Relaxed crystal structures

Lu3PbC2 (P63/mmc), relaxed in r2SCAN:
{"group": "P6_3/mmc", "cell": {"a": 3.494, "c": 21.736}, "sites": [["Lu", "2a", 0, 0, 0], ["Lu", "4f", "1/3", "2/3", 0.1234], ["Pb", "2b", 0, 0, 0.25], ["C", "4f", "1/3", "2/3", 0.5692]]}

Zr3CdC2 (P63/mmc), relaxed in r2SCAN:
{"group": "P6_3/mmc", "cell": {"a": 3.345, "c": 20.615}, "sites": [["Zr", "2a", 0, 0, 0], ["Zr", "4f", "1/3", "2/3", 0.1255], ["Cd", "2b", 0, 0, 0.25], ["C", "4f", "1/3", "2/3", 0.5689]]}
